Relaxed surfaces of CsGaSi3P4 (P21/m)

Miller indices refer to the conventional cell with roughly a = 6.2 Å, b = 7.2 Å, c = 10.5 Å, beta = 101.4°. A slab's termination, or an adsorbate's site, needn't be the most stable one. Unless it was free, the lattice is the bulk crystal's, which may come from another functional.

A (001) slab (2 Cs, 2 Ga, 8 P and 6 Si atoms), relaxed in r2SCAN+rVV10:
18
Lattice="6.2335 0 0 0 7.1943 0 0 0 26.6437" pbc="T T F"
Cs 6.226 1.799 8.498
P 1.792 5.396 11.121
P 5.034 0.042 11.158
P 5.034 3.556 11.158
P 1.949 1.799 11.266
Si 0.835 3.607 12.136
Ga 3.932 5.396 12.12
Si 0.835 7.184 12.136
Si 4.045 1.799 12.157
Si 0.868 0.01 14.507
Ga 4.005 1.799 14.524
Si 0.868 3.587 14.507
Si 3.892 5.396 14.487
P 5.988 5.396 15.377
P 6.145 1.799 15.523
P 2.902 3.639 15.486
P 2.902 7.153 15.486
Cs 1.711 5.396 18.146

A (001) slab (4 Cs, 4 Ga, 16 P and 12 Si atoms), relaxed in r2SCAN+rVV10 with the first 18 atoms held:
36
Lattice="6.2335 0 0 0 7.1943 0 0 0 36.8438" pbc="T T F"
Ga 3.982 1.799 14.501
Si 0.867 3.603 14.51
Si 3.908 5.396 14.508
Si 0.867 7.188 14.51
P 5.995 5.396 15.436
P 6.149 1.799 15.513
P 2.894 3.649 15.518
P 2.894 7.142 15.518
Cs 4.083 1.799 18.39
Cs 1.588 5.396 18.454
P 2.777 0.052 21.326
P 2.777 3.545 21.326
P 5.756 5.396 21.331
P 5.911 1.799 21.408
Si 4.804 0.006 22.334
Si 1.764 1.799 22.336
Si 4.804 3.591 22.334
Ga 1.689 5.396 22.342
Cs 6.218 1.799 8.499
P 1.796 5.396 11.122
P 5.034 0.034 11.162
P 5.034 3.563 11.162
P 1.945 1.799 11.268
Si 4.045 1.799 12.145
Si 0.836 3.61 12.139
Ga 3.929 5.396 12.141
Si 0.836 7.181 12.139
Si 4.836 0.013 24.704
Ga 1.743 1.799 24.703
Si 4.836 3.584 24.704
Si 1.626 5.396 24.699
P 3.727 5.396 25.576
P 3.876 1.799 25.722
P 0.637 3.631 25.681
P 0.637 7.161 25.681
Cs 5.687 5.396 28.344
